Relaxed structures: CdSe0.125Te0.875/Zn0.625Cd0.375Te on MgTe(110)

Each layer is strained to the substrate's lattice, and an alloy is one quasirandom cell.

Bulk Zn0.625Cd0.375Te, strained in its (110) plane (Zn0.625Cd0.375Te), relaxed in r2SCAN+rVV10:
{"group": "Pm", "cell": {"a": 8.638, "b": 9.125, "c": 12.904, "beta": 90.0}, "sites": [["Cd", "1a", 0.6159, 0, 0.4923], ["Cd", "1b", 0.1328, 0.5, 0.4925], ["Cd", "1b", 0.6159, 0.5, 0.493], ["Cd", "1b", 0.6236, 0.5, 0.0003], ["Cd", "2c", 0.8801, 0.2454, 0.7508], ["Te", "1a", 0.3622, 0, 0.6337], ["Te", "1a", 0.3752, 0, 0.1265], ["Te", "1a", 0.8757, 0, 0.1236], ["Te", "1a", 0.8854, 0, 0.6159], ["Te", "1b", 0.3647, 0.5, 0.1348], ["Te", "1b", 0.3741, 0.5, 0.6437], ["Te", "1b", 0.8746, 0.5, 0.6258], ["Te", "1b", 0.8869, 0.5, 0.1323], ["Te", "2c", 0.1272, 0.2377, 0.3694], ["Te", "2c", 0.1342, 0.2501, 0.8891], ["Te", "2c", 0.616, 0.2369, 0.8797], ["Te", "2c", 0.6234, 0.2501, 0.36], ["Zn", "1a", 0.1285, 0, 0.0028], ["Zn", "1a", 0.1311, 0, 0.494], ["Zn", "1a", 0.6226, 0, 0.0025], ["Zn", "1b", 0.1288, 0.5, 0.004], ["Zn", "2c", 0.3699, 0.2462, 0.7554], ["Zn", "2c", 0.3705, 0.2465, 0.2431], ["Zn", "2c", 0.8797, 0.2462, 0.2437]]}

A superlattice of the two layers (44 Cd, 4 Se, 60 Te and 20 Zn atoms), relaxed in r2SCAN:
128
Lattice="9.1245 0 0 0 12.904 0 0 0 35.661" pbc="T T T"
Te 2.254 4.638 1.11
Te 6.864 4.647 1.071
Cd 4.556 0.072 1.196
Cd 0 6.327 1.159
Cd 4.555 6.281 1.163
Te 2.255 11.357 1.221
Cd 0.001 0.159 1.265
Te 6.863 11.355 1.262
Cd 2.286 9.618 3.438
Se 0.023 1.622 3.514
Te 4.54 1.625 3.543
Cd 6.934 3.114 3.455
Te 0.015 7.947 3.462
Te 4.542 7.93 3.456
Cd 6.834 9.58 3.471
Cd 2.191 3.202 3.568
Cd 9.122 0.03 5.665
Te 6.856 4.779 5.732
Te 2.256 11.24 5.742
Se 2.263 4.768 5.751
Cd 0.093 6.331 5.779
Cd 4.465 6.304 5.764
Te 6.868 11.237 5.752
Cd 4.564 12.838 5.786
Te 0.02 1.563 8.045
Cd 6.851 3.178 8.043
Cd 2.267 3.259 7.962
Te 4.547 7.987 8.044
Te 4.538 1.583 8.065
Te 0.012 7.98 8.065
Cd 6.853 9.633 8.071
Cd 2.268 9.658 8.074
Te 2.267 4.733 10.38
Te 6.857 4.744 10.383
Cd 0.006 6.397 10.386
Cd 4.556 6.37 10.356
Te 2.257 11.27 10.385
Te 6.866 11.269 10.385
Cd 4.554 12.89 10.391
Cd 0.009 0.072 10.463
Se 0.025 1.603 12.67
Te 4.545 1.598 12.701
Cd 6.937 3.103 12.68
Te 0.013 7.967 12.718
Te 4.55 7.964 12.668
Cd 2.283 9.625 12.664
Cd 6.841 9.604 12.668
Cd 2.196 3.185 12.757
Cd -0.001 0.068 14.855
Cd 4.466 6.269 14.926
Te 2.251 11.274 14.941
Te 6.876 11.271 14.933
Se 2.261 4.733 14.957
Te 6.86 4.74 14.977
Cd 0.093 6.313 15.007
Cd 4.565 12.869 14.99
Te 4.547 8.034 17.147
Cd 2.259 3.274 17.209
Te 0.023 1.532 17.283
Te 4.541 1.578 17.305
Cd 6.867 3.189 17.33
Te 0.018 7.954 17.311
Cd 2.256 9.691 17.28
Cd 6.872 9.657 17.252
Zn 0.01 0.011 19.467
Zn 4.557 0.034 19.455
Te 2.179 4.918 19.531
Zn 0.011 6.495 19.513
Cd 4.565 6.486 19.501
Te 2.286 11.45 19.502
Te 6.843 11.451 19.467
Te 6.956 4.926 19.573
Te 4.566 1.779 21.457
Te -0.001 8.253 21.519
Te 0.001 1.669 21.565
Zn 2.25 3.185 21.551
Zn 6.879 3.19 21.58
Te 4.567 8.375 21.615
Zn 2.248 9.789 21.577
Zn 6.879 9.807 21.559
Zn 0.003 0.1 23.724
Cd 4.563 0.071 23.72
Te 2.284 4.683 23.746
Cd 0 6.389 23.677
Cd 4.563 6.402 23.682
Te 2.166 11.419 23.679
Te 6.962 11.422 23.672
Te 6.842 4.685 23.768
Te 0.002 1.649 25.922
Te 4.563 8.123 25.917
Te 4.563 1.756 26.011
Zn 2.249 3.195 25.964
Zn 6.878 3.191 25.975
Te 0 8.003 25.996
Cd 2.242 9.741 25.956
Cd 6.884 9.743 25.952
Zn 0.002 0.088 28.104
Zn 4.561 0.102 28.098
Te 2.169 4.821 28.098
Te 6.956 4.823 28.1
Zn 0.001 6.432 28.121
Cd 4.563 6.408 28.156
Te 2.282 11.518 28.16
Te 6.843 11.519 28.16
Te 4.561 1.792 30.135
Te 0 8.227 30.115
Te 0 1.682 30.238
Zn 2.249 3.195 30.206
Zn 6.875 3.192 30.2
Zn 2.247 9.785 30.195
Zn 6.877 9.785 30.197
Te 4.561 8.349 30.251
Cd 0 6.41 32.308
Te 2.165 11.39 32.322
Te 6.957 11.389 32.328
Cd 4.561 0.034 32.355
Zn 9.123 0.07 32.371
Te 2.284 4.718 32.382
Te 6.838 4.723 32.363
Cd 4.56 6.436 32.365
Te 9.12 1.683 34.513
Zn 6.864 3.179 34.528
Te 4.563 1.767 34.592
Zn 2.257 3.168 34.554
Te 9.119 8.044 34.603
Cd 2.256 9.716 34.595
Cd 6.866 9.734 34.617
Te 4.565 8.086 34.652
